Relaxed surfaces of Zr5C3N2 (R-3m)

Miller indices refer to the conventional cell with roughly a = 3.3 Å, c = 40.4 Å. A slab's termination, or an adsorbate's site, needn't be the most stable one. Unless it was free, the lattice is the bulk crystal's, which may come from another functional.

A (1 0 -1 10) slab (12 C, 8 N and 20 Zr atoms), relaxed in r2SCAN:
40
Lattice="3.2961 0 0 0 16.5034 0 0 0 22.0509" pbc="T T F"
C 0 3.268 7.544
C 0 6.659 7.489
N 0 0.016 7.569
Zr 1.648 4.982 7.59
Zr 1.648 8.273 7.615
N 0 9.973 7.578
C 0 13.215 7.558
Zr 1.648 14.872 7.64
Zr 1.648 1.675 7.656
Zr 1.648 11.591 7.673
N 1.648 1.675 9.789
C 1.648 4.946 9.823
C 1.648 8.308 9.813
N 1.648 11.58 9.808
C 1.648 14.874 9.821
Zr 0 3.355 9.868
Zr 0 6.629 9.871
Zr 0 9.898 9.896
Zr 0 13.262 9.907
Zr 0 16.498 9.895
Zr 1.648 1.642 12.144
C 0 0.03 12.23
N 0 3.324 12.243
Zr 1.648 5.005 12.155
C 0 6.595 12.238
Zr 1.648 8.275 12.18
C 0 9.957 12.228
Zr 1.648 11.549 12.183
Zr 1.648 14.909 12.156
N 0 13.229 12.262
Zr 0 0.031 14.411
Zr 0 3.313 14.378
Zr 0 6.63 14.435
Zr 0 13.229 14.395
C 1.648 1.689 14.493
N 1.648 4.931 14.473
Zr 0 9.922 14.461
C 1.648 11.635 14.507
N 1.648 14.888 14.482
C 1.648 8.244 14.561

A (1 0 -1 10) slab with O added as an adsorbate (24 C, 16 N, 1 O and 40 Zr atoms), relaxed in r2SCAN with the first 40 atoms held:
81
Lattice="6.5922 0 0 0 16.5034 0 0 0 22.0509" pbc="T T F"
C 0 6.659 6.239
C 3.296 6.659 6.239
N 0 0.016 6.319
N 3.296 0.016 6.319
C 0 3.268 6.294
C 3.296 3.268 6.294
Zr 1.648 4.982 6.34
Zr 4.944 4.982 6.34
N 0 9.973 6.328
N 3.296 9.973 6.328
C 0 13.215 6.308
C 3.296 13.215 6.308
Zr 1.648 1.675 6.406
Zr 4.944 1.675 6.406
Zr 1.648 8.273 6.365
Zr 4.944 8.273 6.365
Zr 1.648 11.591 6.423
Zr 4.944 11.591 6.423
Zr 1.648 14.872 6.39
Zr 4.944 14.872 6.39
N 1.648 1.675 8.539
N 4.944 1.675 8.539
Zr 0 3.355 8.618
Zr 3.296 3.355 8.618
C 1.648 4.946 8.573
C 4.944 4.946 8.573
Zr 0 6.629 8.621
Zr 3.296 6.629 8.621
C 1.648 8.308 8.563
C 4.944 8.308 8.563
Zr 0 9.898 8.646
Zr 3.296 9.898 8.646
N 1.648 11.58 8.558
N 4.944 11.58 8.558
C 1.648 14.874 8.571
C 4.944 14.874 8.571
Zr 0 16.498 8.645
Zr 3.296 16.498 8.645
Zr 0 13.262 8.657
Zr 3.296 13.262 8.657
Zr 1.648 1.645 10.885
Zr 4.944 1.645 10.892
Zr 1.648 5.011 10.921
Zr 4.944 5.007 10.901
Zr 4.944 8.274 10.93
Zr 1.648 11.55 10.93
Zr 4.944 11.557 10.916
Zr 1.648 14.914 10.904
Zr 4.944 14.912 10.905
C -0.001 0.028 10.978
C 3.297 0.028 10.978
N 0.001 3.319 10.984
N 3.295 3.319 10.984
C 3.302 6.597 10.99
C 6.586 6.597 10.99
Zr 1.648 8.256 10.953
C 0.002 9.957 10.984
C 3.294 9.957 10.984
N 0.001 13.24 11.008
N 3.296 13.24 11.008
Zr 0.015 3.3 13.117
Zr 3.282 3.299 13.118
Zr 0.002 13.245 13.141
Zr 3.293 13.245 13.141
Zr -0.001 0.035 13.159
Zr 3.297 0.034 13.159
C 1.648 1.683 13.24
C 4.945 1.688 13.241
N 1.648 4.832 13.164
N 4.944 4.999 13.222
Zr 3.32 6.628 13.242
Zr 6.568 6.628 13.242
Zr 3.323 9.977 13.198
Zr 6.566 9.977 13.198
C 1.648 11.663 13.244
N 1.648 14.893 13.229
N 4.944 14.9 13.225
C 4.944 8.243 13.325
C 4.944 11.647 13.279
C 1.648 8.332 13.414
O 1.648 7.323 14.444

A (1 0 -1 10) slab with O added as an adsorbate (24 C, 16 N, 1 O and 40 Zr atoms), relaxed in r2SCAN with the first 40 atoms held:
81
Lattice="6.5922 0 0 0 16.5034 0 0 0 22.0509" pbc="T T F"
C 0 6.659 6.239
C 3.296 6.659 6.239
N 0 0.016 6.319
N 3.296 0.016 6.319
C 0 3.268 6.294
C 3.296 3.268 6.294
Zr 1.648 4.982 6.34
Zr 4.944 4.982 6.34
N 0 9.973 6.328
N 3.296 9.973 6.328
C 0 13.215 6.308
C 3.296 13.215 6.308
Zr 1.648 1.675 6.406
Zr 4.944 1.675 6.406
Zr 1.648 8.273 6.365
Zr 4.944 8.273 6.365
Zr 1.648 11.591 6.423
Zr 4.944 11.591 6.423
Zr 1.648 14.872 6.39
Zr 4.944 14.872 6.39
N 1.648 1.675 8.539
N 4.944 1.675 8.539
Zr 0 3.355 8.618
Zr 3.296 3.355 8.618
C 1.648 4.946 8.573
C 4.944 4.946 8.573
Zr 0 6.629 8.621
Zr 3.296 6.629 8.621
C 1.648 8.308 8.563
C 4.944 8.308 8.563
Zr 0 9.898 8.646
Zr 3.296 9.898 8.646
N 1.648 11.58 8.558
N 4.944 11.58 8.558
C 1.648 14.874 8.571
C 4.944 14.874 8.571
Zr 0 16.498 8.645
Zr 3.296 16.498 8.645
Zr 0 13.262 8.657
Zr 3.296 13.262 8.657
C 3.296 0.04 10.942
Zr 1.628 1.629 10.914
Zr 4.964 1.629 10.914
Zr 1.647 4.999 10.914
Zr 4.945 4.999 10.914
Zr 1.648 8.279 10.937
Zr 4.945 8.279 10.937
Zr 1.62 14.902 10.917
Zr 4.973 14.902 10.917
C 0 0.022 10.998
N 0 3.313 11.002
N 3.296 3.321 10.997
C 0 6.596 10.991
C 3.296 6.595 10.988
C 0 9.964 10.987
C 3.296 9.964 10.98
Zr 1.627 11.569 10.973
Zr 4.965 11.569 10.973
N 0 13.238 11
N 3.296 13.209 10.969
Zr 3.296 3.295 13.136
Zr 3.296 13.241 13.122
N 1.824 14.877 13.052
N 4.768 14.877 13.052
Zr 3.296 16.501 13.125
Zr 0 3.281 13.153
N 1.652 4.923 13.224
N 4.94 4.923 13.224
Zr 0 6.631 13.19
Zr 3.296 6.631 13.188
Zr 0 9.939 13.236
Zr 3.296 9.931 13.221
C 1.636 1.673 13.26
C 4.956 1.673 13.26
C 1.649 8.245 13.316
C 4.943 8.245 13.316
C 1.637 11.644 13.273
C 4.955 11.644 13.273
Zr 0 13.353 13.419
Zr 0 16.416 13.396
O 0 14.871 14.758

A (1 0 -1 10) slab with O added as an adsorbate (24 C, 16 N, 1 O and 40 Zr atoms), relaxed in r2SCAN with the first 40 atoms held:
81
Lattice="6.5922 0 0 0 16.5034 0 0 0 22.0509" pbc="T T F"
C 0 6.659 6.239
C 3.296 6.659 6.239
N 0 0.016 6.319
N 3.296 0.016 6.319
C 0 3.268 6.294
C 3.296 3.268 6.294
Zr 1.648 4.982 6.34
Zr 4.944 4.982 6.34
N 0 9.973 6.328
N 3.296 9.973 6.328
C 0 13.215 6.308
C 3.296 13.215 6.308
Zr 1.648 1.675 6.406
Zr 4.944 1.675 6.406
Zr 1.648 8.273 6.365
Zr 4.944 8.273 6.365
Zr 1.648 11.591 6.423
Zr 4.944 11.591 6.423
Zr 1.648 14.872 6.39
Zr 4.944 14.872 6.39
N 1.648 1.675 8.539
N 4.944 1.675 8.539
Zr 0 3.355 8.618
Zr 3.296 3.355 8.618
C 1.648 4.946 8.573
C 4.944 4.946 8.573
Zr 0 6.629 8.621
Zr 3.296 6.629 8.621
C 1.648 8.308 8.563
C 4.944 8.308 8.563
Zr 0 9.898 8.646
Zr 3.296 9.898 8.646
N 1.648 11.58 8.558
N 4.944 11.58 8.558
C 1.648 14.874 8.571
C 4.944 14.874 8.571
Zr 0 16.498 8.645
Zr 3.296 16.498 8.645
Zr 0 13.262 8.657
Zr 3.296 13.262 8.657
N 0 3.305 10.833
Zr 1.625 4.972 10.945
Zr 4.967 4.972 10.945
Zr 1.647 8.263 10.929
Zr 4.945 8.263 10.929
Zr 1.646 11.542 10.941
Zr 4.946 11.542 10.941
Zr 1.648 14.912 10.907
Zr 4.944 14.912 10.907
C 0 0.041 10.992
C 3.296 0.041 10.975
Zr 1.62 1.683 10.959
Zr 4.972 1.683 10.959
N 3.296 3.313 11.015
C 0 6.584 10.994
C 3.296 6.582 10.981
C 0 9.957 10.976
C 3.296 9.955 10.974
N 0 13.227 11.013
N 3.296 13.231 11.01
Zr 0 13.228 13.149
Zr 3.296 13.227 13.148
Zr 0 0.032 13.185
Zr 3.296 0.04 13.182
C 1.684 1.648 13.236
C 4.908 1.648 13.236
Zr 3.296 3.306 13.174
N 1.684 4.963 13.201
N 4.908 4.963 13.201
Zr 0 6.631 13.202
Zr 3.296 6.611 13.191
Zr 0 9.913 13.214
Zr 3.296 9.907 13.212
C 1.648 11.634 13.248
C 4.944 11.634 13.248
N 1.645 14.877 13.225
N 4.947 14.877 13.225
C 1.645 8.25 13.308
C 4.947 8.25 13.308
Zr 0 3.359 13.746
O 0 3.498 15.517
